Relaxed structures: P4/nmm LiOH(001) on P21/c TaON(100)

2 cells of LiOH(001) on 1 of TaON(100), with [1-10] along [010]; the film is strained by +4.4% and +1.5% in the plane and −3.1% along its normal. The learned potential PET-MAD placed the film on the substrate, for up to three pairs of terminations. DFT then relaxed up to 6 Å on each side of the interface, with the rest of the substrate held and the rest of the film rigid, and the same atoms of each slab alone.

The interface (20 H, 20 Li, 16 N, 36 O and 16 Ta atoms), relaxed in r2SCAN+rVV10:
108
Lattice="5.0313 0 0 0 5.1739 0 0 0 53.76" pbc="T T F"
O 1.169 0.209 7.092
O 1.349 2.797 7.091
Ta 2.158 1.401 8.233
Ta 0.357 3.987 8.237
N 3.767 0.172 8.824
N 3.779 2.757 8.827
N 1.295 0.059 9.578
N 1.22 2.645 9.579
Ta 4.754 1.399 10.193
Ta 2.793 3.986 10.191
O 3.395 2.288 11.319
O 4.152 4.875 11.318
O 0.858 1.373 11.972
O 1.659 3.96 11.971
Ta 2.291 2.242 13.076
Ta 0.225 4.829 13.076
N 3.742 0.995 13.807
N 3.805 3.582 13.807
N 1.29 0.886 14.366
N 1.226 3.473 14.366
Ta 4.807 2.226 15.097
Ta 2.74 4.813 15.097
O 4.168 0.496 16.222
O 3.379 3.083 16.222
O 0.864 2.208 16.84
O 1.652 4.795 16.84
Ta 0.225 0.478 17.964
Ta 2.291 3.065 17.964
N 3.742 1.818 18.695
N 3.805 4.405 18.695
N 1.29 1.709 19.254
N 1.226 4.296 19.254
Ta 2.74 0.463 19.985
Ta 4.807 3.049 19.985
O 4.177 1.317 21.097
O 3.369 3.904 21.097
O 1.64 0.431 21.74
O 0.874 3.018 21.74
Ta 0.263 1.298 22.859
Ta 2.251 3.885 22.859
N 3.8 0.057 23.477
N 3.744 2.644 23.477
N 1.289 2.537 24.221
N 1.224 5.124 24.221
Ta 2.864 1.318 24.822
Ta 4.681 3.904 24.821
O 3.964 2.403 25.941
O 3.577 4.989 25.939
H 4.596 0.219 27.558
H 2.909 2.816 27.555
O 4.992 0.137 28.43
O 2.505 2.725 28.422
Li 1.232 1.435 29.117
Li 1.234 4.023 29.121
Li 3.747 1.442 29.326
Li 3.75 4.028 29.33
O 2.453 0.147 30.012
O 0.014 2.732 30.011
H 2.301 0.142 30.961
H 0.147 2.724 30.963
H 4.935 0.138 31.436
H 2.498 2.725 31.435
O 4.981 0.14 32.396
O 2.466 2.727 32.396
Li 1.207 1.434 33.193
Li 3.722 1.433 33.191
Li 1.206 4.02 33.191
Li 3.723 4.021 33.193
O 2.465 0.141 33.986
O 4.981 2.728 33.986
H 2.464 0.142 34.95
H 4.98 2.729 34.95
H 4.983 0.142 35.392
H 2.467 2.729 35.392
O 4.981 0.14 36.356
O 2.466 2.727 36.356
Li 1.207 1.434 37.153
Li 3.722 1.433 37.151
Li 1.206 4.02 37.151
Li 3.723 4.021 37.153
O 2.465 0.141 37.946
O 4.981 2.728 37.946
H 2.464 0.142 38.91
H 4.98 2.729 38.91
H 4.983 0.142 39.352
H 2.467 2.729 39.352
O 4.981 0.14 40.316
O 2.466 2.727 40.316
Li 1.207 1.434 41.113
Li 3.722 1.433 41.111
Li 1.206 4.02 41.111
Li 3.723 4.021 41.113
O 2.465 0.141 41.906
O 4.981 2.728 41.906
H 2.457 0.139 42.865
H 4.973 2.726 42.865
H 4.978 0.134 43.295
H 2.463 2.721 43.295
O 4.987 0.139 44.255
O 2.471 2.726 44.255
Li 1.212 1.434 45.055
Li 3.726 1.432 45.054
Li 1.21 4.019 45.054
Li 3.727 4.021 45.055
O 2.471 0.14 45.854
O 4.986 2.727 45.854
H 2.467 0.133 46.811
H 4.983 2.72 46.811

The strained slab of P4/nmm LiOH(001) alone (20 H, 20 Li and 20 O atoms), relaxed in r2SCAN+rVV10:
60
Lattice="5.0313 0 0 0 5.1739 0 0 0 33.6" pbc="T T F"
H 4.973 0.12 7.139
H 2.47 2.707 7.139
O 4.978 0.124 8.097
O 2.465 2.711 8.097
Li 1.205 1.418 8.893
Li 3.721 1.418 8.898
Li 1.206 4.005 8.893
Li 3.721 4.005 8.899
O 2.466 0.124 9.694
O 4.983 2.711 9.694
H 2.444 0.12 10.654
H 4.975 2.707 10.654
H 4.963 0.136 11.086
H 2.454 2.723 11.086
O 4.98 0.137 12.046
O 2.464 2.724 12.046
Li 1.205 1.431 12.842
Li 3.72 1.43 12.84
Li 1.205 4.017 12.84
Li 3.721 4.018 12.842
O 2.463 0.138 13.636
O 4.979 2.725 13.636
H 2.463 0.139 14.6
H 4.978 2.725 14.6
H 4.981 0.139 15.042
H 2.465 2.726 15.042
O 4.98 0.137 16.006
O 2.464 2.724 16.006
Li 1.205 1.431 16.802
Li 3.72 1.43 16.8
Li 1.205 4.017 16.8
Li 3.721 4.018 16.802
O 2.463 0.138 17.596
O 4.979 2.725 17.596
H 2.463 0.139 18.56
H 4.978 2.725 18.56
H 4.981 0.139 19.002
H 2.465 2.726 19.002
O 4.98 0.137 19.966
O 2.464 2.724 19.966
Li 1.205 1.431 20.763
Li 3.72 1.43 20.76
Li 1.205 4.017 20.76
Li 3.721 4.018 20.763
O 2.463 0.138 21.556
O 4.979 2.725 21.556
H 2.456 0.136 22.515
H 4.971 2.723 22.515
H 4.977 0.131 22.945
H 2.461 2.718 22.945
O 4.985 0.136 23.905
O 2.469 2.723 23.905
Li 1.21 1.431 24.705
Li 3.724 1.429 24.704
Li 1.208 4.016 24.704
Li 3.726 4.018 24.705
O 2.469 0.137 25.504
O 4.985 2.724 25.504
H 2.466 0.13 26.461
H 4.981 2.717 26.461
